Relaxed structures: Po2Bi2S

A second layer was laid on a sheet of Po2Bi2S, in different stackings. The atoms and the in-plane lattice relaxed, and the threefold axis kept the layers from sliding.

A sheet of Po2Bi2S, relaxed in HSE06+D3 (VASP):
5
Lattice="4.2894 0 0 -2.1447 3.7147 0 0 0 20.1291" pbc="T T F"
Po 0 2.476 6.511
Bi 2.145 1.238 8.357
S 0 0 10.065
Bi 0 2.476 11.772
Po 2.145 1.238 13.619

A sheet of Po2Bi2S, relaxed in rev-vdW-DF2 (VASP):
5
Lattice="4.3105 0 0 -2.1553 3.733 0 0 0 20.1291" pbc="T T F"
Po 0 2.489 6.477
Bi 2.155 1.244 8.352
S 0 0 10.065
Bi 0 2.489 11.777
Po 2.155 1.244 13.653

A sheet of Po2Bi2S, relaxed in r2SCAN+D3(BJ) (VASP):
5
Lattice="4.3016 0 0 -2.1508 3.7253 0 0 0 20.1291" pbc="T T F"
Po 0 2.484 6.497
Bi 2.151 1.242 8.354
S 0 0 10.065
Bi 0 2.484 11.775
Po 2.151 1.242 13.633

A sheet of Po2Bi2S, relaxed in r2SCAN+D4 (VASP):
5
Lattice="4.3053 0 0 -2.1527 3.7285 0 0 0 20.1291" pbc="T T F"
Po 0 2.486 6.499
Bi 2.153 1.243 8.359
S 0 0 10.065
Bi 0 2.486 11.77
Po 2.153 1.243 13.63

A sheet of Po2Bi2S, relaxed in PBEsol+D3 (SIESTA):
5
Lattice="4.2907 0 0 -2.1454 3.7159 0 0 0 20.1291" pbc="T T F"
Po 0 2.477 6.513
Bi 2.145 1.239 8.384
S 0 0 10.065
Bi 0 2.477 11.745
Po 2.145 1.239 13.616

A sheet of Po2Bi2S, two layers, parallel, Po over Bi, relaxed in HSE06+D3 (VASP):
10
Lattice="4.2866 0 0 -2.1433 3.7123 0 0 0 30.3483" pbc="T T F"
Po 0 2.475 6.431
Bi 2.143 1.237 8.278
S 0 0 9.983
Bi 0 2.475 11.687
Po 2.143 1.237 13.542
Po 0 2.475 16.806
Bi 2.143 1.237 18.661
S 0 0 20.365
Bi 0 2.475 22.07
Po 2.143 1.237 23.918

A sheet of Po2Bi2S, two layers, parallel, Po over Bi, relaxed in rev-vdW-DF2 (VASP):
10
Lattice="4.3166 0 0 -2.1583 3.7383 0 0 0 30.3483" pbc="T T F"
Po 0 2.492 6.427
Bi 2.158 1.246 8.301
S 0 0 10.016
Bi 0 2.492 11.719
Po 2.158 1.246 13.609
Po 0 2.492 16.74
Bi 2.158 1.246 18.629
S 0 0 20.332
Bi 0 2.492 22.048
Po 2.158 1.246 23.921

A sheet of Po2Bi2S, two layers, parallel, Po over Bi, relaxed in r2SCAN+D3(BJ) (VASP):
10
Lattice="4.3036 0 0 -2.1518 3.727 0 0 0 30.3483" pbc="T T F"
Po 0 2.485 6.434
Bi 2.152 1.242 8.289
S 0 0 9.996
Bi 0 2.485 11.697
Po 2.152 1.242 13.559
Po 0 2.485 16.79
Bi 2.152 1.242 18.652
S 0 0 20.353
Bi 0 2.485 22.059
Po 2.152 1.242 23.915

A sheet of Po2Bi2S, two layers, parallel, Po over Bi, relaxed in r2SCAN+D4 (VASP):
10
Lattice="4.3086 0 0 -2.1543 3.7314 0 0 0 30.3483" pbc="T T F"
Po 0 2.488 6.408
Bi 2.154 1.244 8.265
S 0 0 9.967
Bi 0 2.488 11.668
Po 2.154 1.244 13.535
Po 0 2.488 16.814
Bi 2.154 1.244 18.681
S 0 0 20.381
Bi 0 2.488 22.083
Po 2.154 1.244 23.941

A sheet of Po2Bi2S, two layers, parallel, Po over Bi, relaxed in PBEsol+D3 (SIESTA):
10
Lattice="4.2989 0 0 -2.1494 3.7229 0 0 0 30.3483" pbc="T T F"
Po 0 2.482 6.614
Bi 2.149 1.241 8.481
S 0 0 10.155
Bi 0 2.482 11.822
Po 2.149 1.241 13.7
Po 0 2.482 16.649
Bi 2.149 1.241 18.527
S 0 0 20.193
Bi 0 2.482 21.868
Po 2.149 1.241 23.734

A sheet of Po2Bi2S, two layers, parallel, Po over Po, relaxed in HSE06+D3 (VASP):
10
Lattice="4.2833 0 0 -2.1417 3.7095 0 0 0 31.0483" pbc="T T F"
Po 0 2.473 6.458
Bi 2.142 1.236 8.306
S 0 0 10.013
Bi 0 2.473 11.719
Po 2.142 1.236 13.573
Po 2.142 1.236 17.475
Bi 0 0 19.329
S 0 2.473 21.035
Bi 2.142 1.236 22.742
Po 0 0 24.59

A sheet of Po2Bi2S, two layers, parallel, Po over Po, relaxed in rev-vdW-DF2 (VASP):
10
Lattice="4.3126 0 0 -2.1563 3.7348 0 0 0 31.0483" pbc="T T F"
Po 0 2.49 6.449
Bi 2.156 1.245 8.323
S 0 0 10.038
Bi 0 2.49 11.743
Po 2.156 1.245 13.631
Po 2.156 1.245 17.418
Bi 0 0 19.305
S 0 2.49 21.01
Bi 2.156 1.245 22.725
Po 0 0 24.6

A sheet of Po2Bi2S, two layers, parallel, Po over Po, relaxed in r2SCAN+D3(BJ) (VASP):
10
Lattice="4.2984 0 0 -2.1492 3.7226 0 0 0 31.0483" pbc="T T F"
Po 0 2.482 6.435
Bi 2.149 1.241 8.293
S 0 0 10.004
Bi 0 2.482 11.712
Po 2.149 1.241 13.577
Po 2.149 1.241 17.472
Bi 0 0 19.336
S 0 2.482 21.045
Bi 2.149 1.241 22.755
Po 0 0 24.613

A sheet of Po2Bi2S, two layers, parallel, Po over Po, relaxed in r2SCAN+D4 (VASP):
10
Lattice="4.3043 0 0 -2.1521 3.7276 0 0 0 31.0483" pbc="T T F"
Po 0 2.485 6.422
Bi 2.152 1.243 8.282
S 0 0 9.986
Bi 0 2.485 11.69
Po 2.152 1.243 13.556
Po 2.152 1.243 17.492
Bi 0 0 19.359
S 0 2.485 21.062
Bi 2.152 1.243 22.767
Po 0 0 24.626

A sheet of Po2Bi2S, two layers, parallel, Po over Po, relaxed in PBEsol+D3 (SIESTA):
10
Lattice="4.2893 0 0 -2.1447 3.7147 0 0 0 31.0483" pbc="T T F"
Po 0 2.476 6.587
Bi 2.145 1.238 8.458
S 0 0 10.138
Bi 0 2.476 11.815
Po 2.145 1.238 13.694
Po 2.145 1.238 17.355
Bi 0 0 19.233
S 0 2.476 20.911
Bi 2.145 1.238 22.59
Po 0 0 24.461

A sheet of Po2Bi2S, two layers, parallel, Po over S, relaxed in HSE06+D3 (VASP):
10
Lattice="4.2915 0 0 -2.1458 3.7166 0 0 0 30.3483" pbc="T T F"
Po 0 2.478 6.529
Bi 2.146 1.239 8.374
S 0 0 10.079
Bi 0 2.478 11.779
Po 2.146 1.239 13.632
Po 0 0 16.717
Bi 0 2.478 18.569
S 2.146 1.239 20.269
Bi 0 0 21.974
Po 0 2.478 23.82

A sheet of Po2Bi2S, two layers, parallel, Po over S, relaxed in rev-vdW-DF2 (VASP):
10
Lattice="4.3232 0 0 -2.1616 3.744 0 0 0 30.3483" pbc="T T F"
Po 0 2.496 6.52
Bi 2.162 1.248 8.39
S 0 0 10.101
Bi 0 2.496 11.806
Po 2.162 1.248 13.693
Po 0 0 16.656
Bi 0 2.496 18.543
S 2.162 1.248 20.247
Bi 0 0 21.959
Po 0 2.496 23.828

A sheet of Po2Bi2S, two layers, parallel, Po over S, relaxed in r2SCAN+D3(BJ) (VASP):
10
Lattice="4.3105 0 0 -2.1553 3.733 0 0 0 30.3483" pbc="T T F"
Po 0 2.489 6.522
Bi 2.155 1.244 8.375
S 0 0 10.069
Bi 0 2.489 11.774
Po 2.155 1.244 13.634
Po 0 0 16.715
Bi 0 2.489 18.574
S 2.155 1.244 20.279
Bi 0 0 21.973
Po 0 2.489 23.827

A sheet of Po2Bi2S, two layers, parallel, Po over S, relaxed in r2SCAN+D4 (VASP):
10
Lattice="4.3148 0 0 -2.1574 3.7368 0 0 0 30.3483" pbc="T T F"
Po 0 2.491 6.499
Bi 2.157 1.246 8.353
S 0 0 10.053
Bi 0 2.491 11.748
Po 2.157 1.246 13.611
Po 0 0 16.737
Bi 0 2.491 18.601
S 2.157 1.246 20.295
Bi 0 0 21.995
Po 0 2.491 23.849

A sheet of Po2Bi2S, two layers, parallel, Po over S, relaxed in PBEsol+D3 (SIESTA):
10
Lattice="4.3094 0 0 -2.1547 3.732 0 0 0 30.3483" pbc="T T F"
Po 0 2.488 6.74
Bi 2.155 1.244 8.602
S 0 0 10.27
Bi 0 2.488 11.936
Po 2.155 1.244 13.806
Po 0 0 16.543
Bi 0 2.488 18.412
S 2.155 1.244 20.078
Bi 0 0 21.746
Po 0 2.488 23.608

A sheet of Po2Bi2S, two layers, turned 180°, Po over Po, relaxed in HSE06+D3 (VASP):
10
Lattice="4.2825 0 0 -2.1412 3.7087 0 0 0 31.0483" pbc="T T F"
Po 0 2.472 6.437
Bi 2.141 1.236 8.286
S 0 0 9.997
Bi 0 2.472 11.704
Po 2.141 1.236 13.559
Po 2.141 1.236 17.489
Bi 0 2.472 19.345
S 0 0 21.052
Bi 2.141 1.236 22.762
Po 0 2.472 24.611

A sheet of Po2Bi2S, two layers, turned 180°, Po over Po, relaxed in rev-vdW-DF2 (VASP):
10
Lattice="4.3139 0 0 -2.1569 3.7359 0 0 0 31.0483" pbc="T T F"
Po 0 2.491 6.447
Bi 2.157 1.245 8.319
S 0 0 10.028
Bi 0 2.491 11.732
Po 2.157 1.245 13.618
Po 2.157 1.245 17.431
Bi 0 2.491 19.316
S 0 0 21.02
Bi 2.157 1.245 22.729
Po 0 2.491 24.601

A sheet of Po2Bi2S, two layers, turned 180°, Po over Po, relaxed in r2SCAN+D3(BJ) (VASP):
10
Lattice="4.2992 0 0 -2.1496 3.7232 0 0 0 31.0483" pbc="T T F"
Po 0 2.482 6.432
Bi 2.15 1.241 8.29
S 0 0 9.999
Bi 0 2.482 11.705
Po 2.15 1.241 13.57
Po 2.15 1.241 17.479
Bi 0 2.482 19.343
S 0 0 21.049
Bi 2.15 1.241 22.758
Po 0 2.482 24.616

A sheet of Po2Bi2S, two layers, turned 180°, Po over Po, relaxed in r2SCAN+D4 (VASP):
10
Lattice="4.3045 0 0 -2.1522 3.7278 0 0 0 31.0483" pbc="T T F"
Po 0 2.485 6.416
Bi 2.152 1.243 8.275
S 0 0 9.98
Bi 0 2.485 11.682
Po 2.152 1.243 13.548
Po 2.152 1.243 17.5
Bi 0 2.485 19.366
S 0 0 21.068
Bi 2.152 1.243 22.773
Po 0 2.485 24.632

A sheet of Po2Bi2S, two layers, turned 180°, Po over Po, relaxed in PBEsol+D3 (SIESTA):
10
Lattice="4.2905 0 0 -2.1452 3.7157 0 0 0 31.0483" pbc="T T F"
Po 0 2.477 6.584
Bi 2.145 1.239 8.454
S 0 0 10.133
Bi 0 2.477 11.807
Po 2.145 1.239 13.685
Po 2.145 1.239 17.363
Bi 0 2.477 19.242
S 0 0 20.916
Bi 2.145 1.239 22.595
Po 0 2.477 24.465
